Relaxed structures from a DFT study of CH3O adsorbed on Al-terminated γ-TiAl(110)

They can include metastable forms and reference structures, such as a clean host or a free molecule. Learned potentials proposed many of the starting structures, and made any amorphous part.

A slab (Al48CH3OTi36), relaxed in rev-vdW-DF2 with the first 48 atoms held:
89
Lattice="12.1905 0 0 -4.0635 11.2331 0 0 0 25" pbc="T T F"
Al 0 1.404 6
Al 4.064 1.404 6
Al 8.127 1.404 6
Al 0 4.212 6
Al 4.064 4.212 6
Al 8.127 4.212 6
Al 0 7.021 6
Al 4.064 7.021 6
Al 8.127 7.021 6
Al 0 9.829 6
Al 4.064 9.829 6
Al 8.127 9.829 6
Ti 2.032 0 7.404
Ti 6.095 0 7.404
Ti 10.159 0 7.404
Ti 2.032 2.808 7.404
Ti 6.095 2.808 7.404
Ti 10.159 2.808 7.404
Ti -2.032 5.617 7.404
Ti 2.032 5.617 7.404
Ti 6.095 5.617 7.404
Ti -2.032 8.425 7.404
Ti 2.032 8.425 7.404
Ti 6.095 8.425 7.404
Al 0 1.404 8.808
Al 4.064 1.404 8.808
Al 8.127 1.404 8.808
Al 0 4.212 8.808
Al 4.064 4.212 8.808
Al 8.127 4.212 8.808
Al 0 7.021 8.808
Al 4.064 7.021 8.808
Al 8.127 7.021 8.808
Al 0 9.829 8.808
Al 4.064 9.829 8.808
Al 8.127 9.829 8.808
Ti 2.032 0 10.212
Ti 6.095 0 10.212
Ti 10.159 0 10.212
Ti 2.032 2.808 10.212
Ti 6.095 2.808 10.212
Ti 10.159 2.808 10.212
Ti -2.032 5.617 10.212
Ti 2.032 5.617 10.212
Ti 6.095 5.617 10.212
Ti -2.032 8.425 10.212
Ti 2.032 8.425 10.212
Ti 6.095 8.425 10.212
Al 0.007 1.406 11.626
Al 4.053 1.412 11.623
Al 8.13 1.396 11.642
Al 0.002 4.215 11.631
Al 4.06 4.218 11.636
Al 8.127 4.203 11.644
Al -0.001 7.021 11.632
Al 4.064 7.029 11.645
Al 8.13 7.014 11.634
Al -0.01 9.822 11.622
Al 4.07 9.836 11.641
Al 8.133 9.826 11.627
Ti 6.031 0.001 12.973
Ti 10.211 -0.001 12.989
Ti 2.03 2.811 13.044
Ti 10.17 2.816 13.04
Ti -2.025 5.621 13.045
Ti 2.021 5.615 13.047
Ti 6.095 5.612 13.048
Ti -2.033 8.423 13.044
Ti 6.105 8.411 13.042
Ti 2.041 0 13.052
Ti 6.083 2.816 13.054
Ti 2.022 8.421 13.051
Al -0.01 1.404 14.363
Al 4.071 1.406 14.368
Al 8.102 1.473 14.402
Al 0.002 4.213 14.367
Al 4.054 4.216 14.367
Al 8.136 4.226 14.372
Al -0.004 7.021 14.367
Al 4.07 7.003 14.372
Al 8.132 7.018 14.368
Al 0.01 9.828 14.365
Al 4.04 9.759 14.402
Al 8.117 9.827 14.365
O 8.343 0 15.563
C 9.031 0 16.838
H 9.677 0.888 16.901
H 5.593 10.331 16.913
H 8.287 0.013 17.646

A slab (Al48CH3OTi36), relaxed in rev-vdW-DF2 with the first 48 atoms held:
89
Lattice="12.1905 0 0 -4.0635 11.2331 0 0 0 25" pbc="T T F"
Al 0 1.404 6
Al 4.064 1.404 6
Al 8.127 1.404 6
Al 0 4.212 6
Al 4.064 4.212 6
Al 8.127 4.212 6
Al 0 7.021 6
Al 4.064 7.021 6
Al 8.127 7.021 6
Al 0 9.829 6
Al 4.064 9.829 6
Al 8.127 9.829 6
Ti 2.032 0 7.404
Ti 6.095 0 7.404
Ti 10.159 0 7.404
Ti 2.032 2.808 7.404
Ti 6.095 2.808 7.404
Ti 10.159 2.808 7.404
Ti -2.032 5.617 7.404
Ti 2.032 5.617 7.404
Ti 6.095 5.617 7.404
Ti -2.032 8.425 7.404
Ti 2.032 8.425 7.404
Ti 6.095 8.425 7.404
Al 0 1.404 8.808
Al 4.064 1.404 8.808
Al 8.127 1.404 8.808
Al 0 4.212 8.808
Al 4.064 4.212 8.808
Al 8.127 4.212 8.808
Al 0 7.021 8.808
Al 4.064 7.021 8.808
Al 8.127 7.021 8.808
Al 0 9.829 8.808
Al 4.064 9.829 8.808
Al 8.127 9.829 8.808
Ti 2.032 0 10.212
Ti 6.095 0 10.212
Ti 10.159 0 10.212
Ti 2.032 2.808 10.212
Ti 6.095 2.808 10.212
Ti 10.159 2.808 10.212
Ti -2.032 5.617 10.212
Ti 2.032 5.617 10.212
Ti 6.095 5.617 10.212
Ti -2.032 8.425 10.212
Ti 2.032 8.425 10.212
Ti 6.095 8.425 10.212
Al 0 1.412 11.644
Al 4.066 1.398 11.634
Al 8.126 1.404 11.632
Al 0.006 4.22 11.641
Al 4.07 4.21 11.627
Al 8.117 4.205 11.622
Al 0.003 7.013 11.642
Al 4.07 7.022 11.626
Al 8.117 7.029 11.623
Al 0 9.819 11.644
Al 4.066 9.832 11.631
Al 8.124 9.834 11.636
Ti 6.102 0.006 13.045
Ti 10.149 0 13.047
Ti 2.041 2.795 13.042
Ti 6.093 2.807 13.044
Ti 2.084 5.617 12.99
Ti 10.095 5.618 12.973
Ti 2.043 8.433 13.04
Ti 6.094 8.428 13.043
Ti -2.033 11.229 13.048
Ti 10.15 2.806 13.051
Ti 6.105 5.617 13.052
Ti -2.043 8.433 13.054
Al 0.007 1.388 14.373
Al 4.068 1.402 14.367
Al 8.123 1.405 14.367
Al -0.024 4.144 14.402
Al 4.053 4.211 14.365
Al 8.137 4.212 14.365
Al 4.053 7.021 14.362
Al 8.135 7.023 14.368
Al -0.026 7.09 14.402
Al 0.009 9.844 14.373
Al 4.065 9.83 14.367
Al 8.118 9.832 14.367
O 0.221 5.617 15.563
C 0.918 5.618 16.832
H 1.538 4.712 16.906
H 1.57 6.502 16.888
H 0.18 5.639 17.645

A slab (Al48CH3OTi36), relaxed in rev-vdW-DF2 with the first 48 atoms held:
89
Lattice="12.1905 0 0 -4.0635 11.2331 0 0 0 25" pbc="T T F"
Al 0 1.404 6
Al 4.064 1.404 6
Al 8.127 1.404 6
Al 0 4.212 6
Al 4.064 4.212 6
Al 8.127 4.212 6
Al 0 7.021 6
Al 4.064 7.021 6
Al 8.127 7.021 6
Al 0 9.829 6
Al 4.064 9.829 6
Al 8.127 9.829 6
Ti 2.032 0 7.404
Ti 6.095 0 7.404
Ti 10.159 0 7.404
Ti 2.032 2.808 7.404
Ti 6.095 2.808 7.404
Ti 10.159 2.808 7.404
Ti -2.032 5.617 7.404
Ti 2.032 5.617 7.404
Ti 6.095 5.617 7.404
Ti -2.032 8.425 7.404
Ti 2.032 8.425 7.404
Ti 6.095 8.425 7.404
Al 0 1.404 8.808
Al 4.064 1.404 8.808
Al 8.127 1.404 8.808
Al 0 4.212 8.808
Al 4.064 4.212 8.808
Al 8.127 4.212 8.808
Al 0 7.021 8.808
Al 4.064 7.021 8.808
Al 8.127 7.021 8.808
Al 0 9.829 8.808
Al 4.064 9.829 8.808
Al 8.127 9.829 8.808
Ti 2.032 0 10.212
Ti 6.095 0 10.212
Ti 10.159 0 10.212
Ti 2.032 2.808 10.212
Ti 6.095 2.808 10.212
Ti 10.159 2.808 10.212
Ti -2.032 5.617 10.212
Ti 2.032 5.617 10.212
Ti 6.095 5.617 10.212
Ti -2.032 8.425 10.212
Ti 2.032 8.425 10.212
Ti 6.095 8.425 10.212
Al 0.021 1.443 11.63
Al 4.061 1.393 11.64
Al 8.125 1.377 11.629
Al 4.066 4.216 11.643
Al 8.114 4.185 11.605
Al 8.103 7.021 11.598
Al 4.064 9.819 11.646
Al 8.129 9.857 11.605
Al 0.016 4.246 11.658
Al 0.001 7.019 11.669
Al 4.083 7.023 11.659
Al 0.002 9.804 11.654
Ti 2.017 0.025 13.041
Ti 10.22 0.044 13.007
Ti 6.115 2.741 13.009
Ti 10.146 2.825 13.033
Ti 6.126 5.574 13.017
Ti 10.029 5.604 13.002
Ti -2.146 8.435 12.998
Ti 6.138 8.471 13.023
Ti 2.057 2.884 13.086
Ti 2.017 11.147 13.085
Ti 2.093 5.682 13.204
Ti 2.065 8.363 13.2
Al 8.143 1.381 14.346
Al -0.293 7.014 14.328
Al 4.071 1.377 14.364
Al 0.009 1.461 14.363
Al 4.205 4.161 14.376
Al 8.093 4.17 14.356
Al -0.049 4.272 14.359
Al 8.09 7.02 14.356
Al -0.074 9.78 14.368
Al 4.202 9.878 14.365
Al 8.12 9.87 14.359
Al 4.49 7.026 14.493
O 2.644 7.031 14.842
C 2.317 7.034 16.247
H 1.221 6.989 16.366
H 2.768 6.148 16.724
H 2.694 7.965 16.703

A slab (Al48CH3OTi36), relaxed in rev-vdW-DF2 with the first 48 atoms held:
89
Lattice="12.1905 0 0 -4.0635 11.2331 0 0 0 25" pbc="T T F"
Al 0 1.404 6
Al 4.064 1.404 6
Al 8.127 1.404 6
Al 0 4.212 6
Al 4.064 4.212 6
Al 8.127 4.212 6
Al 0 7.021 6
Al 4.064 7.021 6
Al 8.127 7.021 6
Al 0 9.829 6
Al 4.064 9.829 6
Al 8.127 9.829 6
Ti 2.032 0 7.404
Ti 6.095 0 7.404
Ti 10.159 0 7.404
Ti 2.032 2.808 7.404
Ti 6.095 2.808 7.404
Ti 10.159 2.808 7.404
Ti -2.032 5.617 7.404
Ti 2.032 5.617 7.404
Ti 6.095 5.617 7.404
Ti -2.032 8.425 7.404
Ti 2.032 8.425 7.404
Ti 6.095 8.425 7.404
Al 0 1.404 8.808
Al 4.064 1.404 8.808
Al 8.127 1.404 8.808
Al 0 4.212 8.808
Al 4.064 4.212 8.808
Al 8.127 4.212 8.808
Al 0 7.021 8.808
Al 4.064 7.021 8.808
Al 8.127 7.021 8.808
Al 0 9.829 8.808
Al 4.064 9.829 8.808
Al 8.127 9.829 8.808
Ti 2.032 0 10.212
Ti 6.095 0 10.212
Ti 10.159 0 10.212
Ti 2.032 2.808 10.212
Ti 6.095 2.808 10.212
Ti 10.159 2.808 10.212
Ti -2.032 5.617 10.212
Ti 2.032 5.617 10.212
Ti 6.095 5.617 10.212
Ti -2.032 8.425 10.212
Ti 2.032 8.425 10.212
Ti 6.095 8.425 10.212
Al 0.006 1.401 11.627
Al 4.054 1.397 11.622
Al 8.133 1.412 11.641
Al 0.007 4.214 11.626
Al 4.054 4.221 11.623
Al 8.13 4.205 11.642
Al 0.003 7.023 11.631
Al 4.06 7.026 11.636
Al 8.127 7.011 11.644
Al -0.001 9.829 11.632
Al 4.064 9.837 11.644
Al 8.13 9.823 11.634
Ti 6.031 2.809 12.973
Ti 10.211 2.808 12.989
Ti -2.021 5.625 13.04
Ti 2.03 5.619 13.043
Ti -2.025 8.43 13.046
Ti 2.022 8.424 13.047
Ti 6.094 8.42 13.047
Ti -2.033 11.232 13.044
Ti 6.105 11.22 13.042
Ti 2.041 2.808 13.051
Ti 6.084 5.624 13.054
Ti 2.023 11.23 13.051
Al 8.104 1.336 14.402
Al -0.01 1.403 14.365
Al 4.073 1.403 14.365
Al -0.01 4.213 14.362
Al 4.072 4.215 14.368
Al 8.102 4.281 14.402
Al 0.002 7.022 14.367
Al 4.055 7.024 14.367
Al 8.135 7.035 14.372
Al -0.004 9.829 14.367
Al 4.071 9.812 14.373
Al 8.132 9.827 14.367
O 8.348 2.808 15.562
C 9.046 2.808 16.831
H 9.697 1.923 16.889
H 9.668 3.713 16.904
H 8.308 2.789 17.645

A slab (Al48CH3OTi36), relaxed in rev-vdW-DF2 with the first 48 atoms held:
89
Lattice="12.1905 0 0 -4.0635 11.2331 0 0 0 25" pbc="T T F"
Al 0 1.404 6
Al 4.064 1.404 6
Al 8.127 1.404 6
Al 0 4.212 6
Al 4.064 4.212 6
Al 8.127 4.212 6
Al 0 7.021 6
Al 4.064 7.021 6
Al 8.127 7.021 6
Al 0 9.829 6
Al 4.064 9.829 6
Al 8.127 9.829 6
Ti 2.032 0 7.404
Ti 6.095 0 7.404
Ti 10.159 0 7.404
Ti 2.032 2.808 7.404
Ti 6.095 2.808 7.404
Ti 10.159 2.808 7.404
Ti -2.032 5.617 7.404
Ti 2.032 5.617 7.404
Ti 6.095 5.617 7.404
Ti -2.032 8.425 7.404
Ti 2.032 8.425 7.404
Ti 6.095 8.425 7.404
Al 0 1.404 8.808
Al 4.064 1.404 8.808
Al 8.127 1.404 8.808
Al 0 4.212 8.808
Al 4.064 4.212 8.808
Al 8.127 4.212 8.808
Al 0 7.021 8.808
Al 4.064 7.021 8.808
Al 8.127 7.021 8.808
Al 0 9.829 8.808
Al 4.064 9.829 8.808
Al 8.127 9.829 8.808
Ti 2.032 0 10.212
Ti 6.095 0 10.212
Ti 10.159 0 10.212
Ti 2.032 2.808 10.212
Ti 6.095 2.808 10.212
Ti 10.159 2.808 10.212
Ti -2.032 5.617 10.212
Ti 2.032 5.617 10.212
Ti 6.095 5.617 10.212
Ti -2.032 8.425 10.212
Ti 2.032 8.425 10.212
Ti 6.095 8.425 10.212
Al -0.007 1.403 11.626
Al 4.06 1.412 11.642
Al 8.137 1.395 11.623
Al -0.006 4.215 11.627
Al 4.058 4.205 11.641
Al 8.137 4.22 11.622
Al -0.002 7.027 11.634
Al 4.063 7.013 11.645
Al 8.128 7.021 11.632
Al 0 9.838 11.644
Al 4.067 9.824 11.636
Al 8.124 9.826 11.631
Ti 1.98 2.808 12.989
Ti 6.16 2.808 12.973
Ti -2.03 5.618 13.044
Ti 2.022 5.63 13.042
Ti -2.038 8.419 13.045
Ti 2.032 8.43 13.048
Ti 6.105 8.425 13.047
Ti -2.043 11.225 13.04
Ti 6.097 11.23 13.043
Ti 10.149 2.808 13.052
Ti 6.104 5.62 13.051
Ti 2.043 11.226 13.054
Al 4.089 1.336 14.402
Al 0.01 1.404 14.362
Al 8.119 1.402 14.368
Al 0.01 4.214 14.365
Al 8.117 4.213 14.365
Al 4.088 4.281 14.403
Al -0.005 7.023 14.367
Al 4.056 7.037 14.373
Al 8.132 7.02 14.367
Al -0.009 9.815 14.373
Al 4.073 9.826 14.368
Al 8.125 9.828 14.367
O 3.844 2.809 15.563
C 3.147 2.811 16.833
H 2.603 1.863 16.949
H 2.427 3.642 16.851
H 3.881 2.927 17.643
